Relaxed structures from a DFT study of these cases:
- rutile TiO2 with 1 Y for Ti and 1 interstitial H in 16 formula units; lowest arrangement found, stress-free
- anatase TiO2 with 1 Y for Ti and 1 interstitial H in 16 formula units; lowest arrangement found, stress-free

They can include metastable forms, forms that only their symmetry keeps from distorting, and reference structures, such as a clean host or a free molecule. Many lattices were held, and may come from another functional. Learned potentials proposed many of the starting structures, and made any amorphous part.

A crystal, started in the rutile structure (1 H, 32 O, 15 Ti and 1 Y atoms), loosely relaxed in PBEsol with the lattice free:
49
Lattice="4.5619 4.6093 5.9699 4.5431 4.6239 -5.9669 -4.6627 4.7249 -5.9815" pbc="T T T"
O 0.919 8.524 -10.426
O -1.419 7.954 -8.989
O 1.262 10.729 -8.684
Ti -2.312 7.014 -7.522
Ti 2.194 7.181 -7.443
O 0.882 8.463 -7.437
Ti 2.342 11.491 -7.38
O -1.38 7.972 -6.178
O 1.387 6.14 -5.953
Ti -0.086 4.694 -5.931
O 3.172 7.917 -5.944
O 3.151 12.545 -5.909
O 0.956 3.78 -4.466
O 3.753 5.596 -4.462
Ti 2.16 7.068 -4.503
O 0.828 8.409 -4.455
O 5.37 8.562 -4.451
O 3.585 10.259 -4.493
O -0.807 5.504 -4.45
Ti 4.386 9.429 -3.08
O -1.339 3.256 -2.978
Ti 0.099 4.617 -2.996
Ti 4.525 4.712 -2.995
O 1.413 6.107 -2.973
O 3.183 7.929 -2.959
O 5.892 10.798 -2.975
O -1.333 7.933 -2.742
O 0.945 3.794 -1.472
O -0.873 5.549 -1.484
O 3.665 5.544 -1.475
Ti 2.205 7.107 -1.5
O 0.906 8.438 -1.465
O 5.654 8.523 -1.472
H 6.442 9.129 -1.517
O 3.644 10.201 -1.462
O 1.365 1.398 -0.222
Ti -0.01 0.087 -0.048
Ti 0.071 4.676 -0.025
Ti 4.484 4.691 -0.028
O 1.376 6.151 0.021
O 3.243 7.872 -0.003
O 5.962 6.055 0.068
Y 2.284 2.333 1.531
O 3.637 5.456 1.518
Ti 6.842 6.982 1.493
Ti 2.151 7.077 1.534
Ti 4.542 4.642 2.963
O 5.968 6.044 2.967
O 3.622 5.483 4.494

A crystal, started in the rutile structure (1 H, 32 O, 15 Ti and 1 Y atoms), loosely relaxed in PBEsol with the lattice free:
49
Lattice="4.6595 4.596 5.9583 4.6634 4.6015 -5.9656 -4.6534 4.5954 -5.9625" pbc="T T T"
O 0.926 8.225 -10.465
O 1.599 10.488 -8.97
Ti 0.103 9.243 -8.927
Ti 2.232 6.8 -7.487
Ti -2.101 6.883 -7.52
O 0.919 8.233 -7.452
Ti 2.425 11.572 -7.501
O 3.702 10.186 -7.144
O 1.519 5.932 -5.962
O -3.207 5.962 -5.98
O 3.275 7.773 -5.978
Ti 0.11 9.202 -5.91
O 1.435 10.576 -5.935
Ti 4.661 9.299 -5.838
O -0.916 5.583 -4.82
O 0.932 3.654 -4.597
O 3.869 5.511 -4.458
Ti 2.446 6.912 -4.547
O 0.955 8.258 -4.502
O 5.593 8.255 -4.44
O 3.804 10.112 -4.426
O -1.509 3.076 -3.001
O 3.23 3.238 -2.989
Y -0.152 4.791 -2.993
O 1.614 6.027 -2.988
O -1.309 7.69 -2.98
O 3.287 7.823 -2.995
Ti 4.689 9.114 -2.993
O 6.107 10.514 -2.997
O 1.478 10.577 -3
Ti 0.096 9.201 -2.926
O 3.872 5.518 -1.532
Ti 2.398 6.837 -1.537
O 5.601 8.239 -1.545
O 0.956 8.26 -1.488
O 3.82 10.09 -1.544
O 0.813 3.467 -1.383
H 0.195 2.693 -1.322
O 3.213 3.247 -0.058
O 1.497 5.896 -0.062
O 3.277 7.745 0.006
O 7.891 7.854 0.003
Ti 0.069 9.125 0.038
Ti 4.676 9.108 -0.044
Ti 2.304 2.281 1.357
O 3.788 5.439 1.498
Ti 2.404 6.837 1.485
Ti 6.916 6.943 1.452
O 3.838 5.504 4.433

A crystal, started in the rutile structure (1 H, 32 O, 15 Ti and 1 Y atoms), loosely relaxed in PBEsol with the lattice free:
49
Lattice="4.5518 4.6288 5.9711 4.5471 4.6278 -5.9668 -4.6344 4.7107 -5.9705" pbc="T T T"
O 0.746 8.513 -10.525
O -1.47 7.887 -9.044
Ti 0.012 9.314 -9.047
Ti 2.255 7.001 -7.463
O 0.84 8.42 -7.549
O 1.281 10.716 -6.065
Ti -0.05 4.734 -5.996
O 1.328 6.08 -5.992
O -1.409 7.827 -6.023
O 3.173 7.865 -5.997
O 3.071 12.529 -6.024
Ti 0.103 9.2 -5.936
O 0.831 3.689 -4.566
O 5.501 8.435 -4.551
O -1.006 5.443 -4.536
O 3.613 5.518 -4.546
Ti 2.333 6.955 -4.533
O 0.902 8.384 -4.509
O 3.649 10.218 -4.541
O 1.328 6.098 -3.103
O -1.434 7.843 -3.059
O 3.182 7.866 -3.101
Ti -0.054 4.737 -2.99
O 5.862 6.054 -3.028
Ti 4.524 9.413 -3.023
O 5.871 10.693 -2.877
O -1.286 3.262 -2.771
Ti 2.212 2.264 -1.559
O 1.013 3.804 -1.554
O 3.465 5.384 -1.563
O -0.944 5.558 -1.558
Ti 2.157 7.148 -1.64
O 5.486 8.392 -1.581
O 0.816 8.458 -1.551
O 3.597 10.208 -1.571
H 2.661 4.793 -1.521
Ti 6.713 7.012 -1.544
O 3.249 7.918 -0.369
O 1.292 6.101 -0.26
O 1.341 1.434 -0.065
Ti -0.022 4.786 -0.066
Ti 9.017 9.288 -0.044
Ti 2.224 2.436 1.394
O 3.743 5.347 1.414
Y 2.39 7.043 1.406
Ti 6.79 7.027 1.466
Ti 4.503 4.602 2.946
O 5.922 6.028 2.922
O 3.621 5.483 4.406

A crystal, started in the rutile structure (Ti15YHO32), loosely relaxed in PBEsol with the lattice free:
{"group": "Cm", "cell": {"a": 12.975, "b": 11.932, "c": 9.212, "beta": 134.03}, "sites": [["H", "2a", 0.1428, 0, 0.2246], ["O", "2a", 0.0306, 0.5, 0.8074], ["O", "2a", 0.0315, 0, 0.3111], ["O", "2a", 0.0375, 0.5, 0.3088], ["O", "2a", 0.0457, 0, 0.8354], ["O", "2a", 0.2105, 0.5, 0.1774], ["O", "2a", 0.2126, 0, 0.2119], ["O", "2a", 0.2139, 0, 0.6976], ["O", "2a", 0.2242, 0.5, 0.6939], ["O", "4b", 0.031, 0.2507, 0.8098], ["O", "4b", 0.0312, 0.2499, 0.3056], ["O", "4b", 0.2185, 0.2505, 0.194], ["O", "4b", 0.2238, 0.2504, 0.7006], ["O", "4b", 0.2769, 0.3752, 0.001], ["O", "4b", 0.2769, 0.3569, 0.5074], ["O", "4b", 0.2819, 0.1242, 0.0122], ["O", "4b", 0.2823, 0.1213, 0.511], ["O", "4b", 0.4679, 0.1239, 0.9935], ["O", "4b", 0.4703, 0.3759, 0.9986], ["O", "4b", 0.4718, 0.1207, 0.4956], ["O", "4b", 0.4779, 0.3535, 0.4983], ["Ti", "2a", 0.3566, 0.5, 0.973], ["Ti", "2a", 0.3622, 0, 0.9818], ["Ti", "2a", 0.3926, 0, 0.5253], ["Ti", "4b", 0.1192, 0.1266, 0.4908], ["Ti", "4b", 0.1203, 0.3732, 0.4838], ["Ti", "4b", 0.1219, 0.1326, 0.9894], ["Ti", "4b", 0.1229, 0.3756, 0.0027], ["Ti", "4b", 0.3669, 0.2432, 0.4873], ["Ti", "4b", 0.3674, 0.2528, 0.9814], ["Y", "2a", 0.3826, 0.5, 0.5069]]}

A crystal, started in the rutile structure (1 H, 32 O, 15 Ti and 1 Y atoms), relaxed in PBEsol with the lattice free:
49
Lattice="4.5522 4.6297 5.9634 4.5533 4.6292 -5.9638 -4.6306 4.7079 -5.963" pbc="T T T"
O 0.848 8.431 -10.468
O -1.432 7.83 -8.949
Ti -0.023 9.25 -8.887
O 0.879 8.391 -7.478
Ti 2.259 7 -7.425
Ti -0.152 4.764 -5.994
O 1.302 6.101 -6.021
O -1.443 7.852 -5.995
O 3.166 7.877 -6.02
O 3.081 12.506 -5.982
Ti 4.519 4.651 -5.875
O 1.064 3.863 -4.493
H 1.853 4.471 -4.466
O 3.551 5.441 -4.49
O -0.989 5.586 -4.479
Ti 2.18 7.078 -4.54
O 0.83 8.442 -4.487
O 5.474 8.388 -4.499
O 3.597 10.178 -4.491
Ti 2.232 11.431 -4.479
O 3.239 7.912 -3.26
O 1.263 6.081 -3.188
O -1.369 3.257 -2.961
O 5.919 6.031 -3.003
Ti 4.568 9.273 -2.972
O 5.879 10.709 -2.966
Ti -0.124 4.805 -2.935
Ti 2.219 2.417 -1.525
O 0.922 3.83 -1.51
O 3.719 5.382 -1.503
O -0.918 5.611 -1.484
Y 2.309 7.049 -1.498
Ti 6.802 7.022 -1.457
O 5.377 8.354 -1.506
O 0.725 8.546 -1.503
O 3.535 10.101 -1.526
O 1.328 1.449 -0.01
Ti 0.056 4.688 0.019
O 5.924 6.034 -0.018
Ti 4.499 4.585 0.052
O 1.294 6.062 0.187
O 3.282 7.915 0.266
Ti 2.194 2.273 1.497
O 3.613 5.5 1.458
Ti 2.267 6.979 1.576
O 3.136 3.2 2.981
O 5.882 6.077 2.965
Ti 4.462 4.642 3.073
O 3.574 5.548 4.461

A crystal, started in the rutile structure (1 H, 32 O, 15 Ti and 1 Y atoms), relaxed in r2SCAN+rVV10 with the lattice free:
49
Lattice="4.5493 4.6231 5.9824 4.5495 4.6237 -5.9831 -4.6244 4.699 -5.9829" pbc="T T T"
O 0.851 8.421 -10.498
O -1.425 7.821 -8.977
Ti -0.022 9.25 -8.944
Ti 2.248 6.991 -7.456
O 0.883 8.381 -7.496
Ti -0.15 4.757 -6.021
O 1.303 6.09 -6.033
O -1.436 7.84 -6.009
O 3.167 7.865 -6.034
Ti -0.114 9.272 -5.954
O 3.079 12.492 -5.996
Ti 4.514 4.648 -5.914
Ti 2.185 7.068 -4.554
O 1.05 3.846 -4.502
H 1.824 4.446 -4.471
O 3.568 5.445 -4.49
O -0.991 5.578 -4.493
O 0.837 8.431 -4.494
O 5.472 8.378 -4.506
O 3.595 10.162 -4.501
Ti 2.238 11.415 -4.502
O 3.236 7.902 -3.259
O 1.261 6.063 -3.204
O -1.366 3.249 -2.968
O 5.919 6.028 -3.005
Ti 4.564 9.255 -2.994
O 5.875 10.697 -2.969
Ti -0.128 4.794 -2.948
Ti 2.229 2.402 -1.539
O 0.927 3.827 -1.511
O 3.721 5.372 -1.505
O -0.914 5.604 -1.488
Y 2.294 7.027 -1.501
Ti 6.795 7.013 -1.47
O 5.372 8.345 -1.507
O 0.726 8.54 -1.505
O 3.528 10.094 -1.526
O 1.327 1.452 -0.006
Ti 0.055 4.668 0.01
O 5.922 6.024 -0.015
O 1.288 6.048 0.197
O 3.278 7.903 0.262
Ti 2.204 2.272 1.491
O 3.614 5.492 1.467
Ti 2.273 6.961 1.574
O 3.137 3.199 2.996
O 5.879 6.073 2.976
Ti 4.46 4.641 3.067
O 3.572 5.542 4.481

A crystal, started in the rutile structure (1 H, 32 O, 15 Ti and 1 Y atoms), relaxed in LDA with the lattice free:
49
Lattice="4.501 4.5989 5.9181 4.5021 4.5995 -5.9194 -4.5657 4.6652 -5.9185" pbc="T T T"
O 0.849 8.374 -10.387
O -1.393 7.748 -8.878
Ti -0.035 9.186 -8.858
Ti 2.252 6.97 -7.383
O 0.88 8.341 -7.411
Ti -0.115 4.732 -5.953
O 1.282 6.067 -5.972
O 3.152 7.819 -5.965
Ti 4.455 4.612 -5.879
O -1.406 7.767 -5.946
Ti -0.109 9.205 -5.904
O 3.058 12.402 -5.934
Ti 2.167 7.013 -4.507
O 5.439 8.349 -4.464
O 3.562 10.103 -4.455
Ti 2.213 11.357 -4.45
O 1.088 3.86 -4.445
H 1.899 4.457 -4.423
O 3.469 5.377 -4.439
O -0.976 5.537 -4.439
O 0.83 8.38 -4.437
O 3.234 7.849 -3.256
O 1.248 6.058 -3.133
O 5.828 5.997 -2.976
O -1.463 7.832 -2.955
Ti 4.533 9.213 -2.965
O -1.336 3.228 -2.93
Ti -0.092 4.769 -2.915
O 5.807 10.649 -2.931
Ti 2.197 2.366 -1.514
O 0.923 3.8 -1.498
O 3.648 5.329 -1.491
O -0.921 5.557 -1.466
Ti 6.722 6.946 -1.457
Y 2.331 7.046 -1.48
O 5.318 8.297 -1.485
O 0.724 8.484 -1.486
O 3.473 10.009 -1.511
O 1.289 1.442 -0.004
Ti 0.065 4.654 0.007
O 5.833 5.996 -0.013
O 1.283 6.039 0.169
O 3.281 7.853 0.297
Ti 2.183 2.253 1.478
O 3.554 5.446 1.454
Ti 2.24 6.928 1.556
O 5.795 6.04 2.943
Ti 4.403 4.608 3.004
O 3.521 5.499 4.434
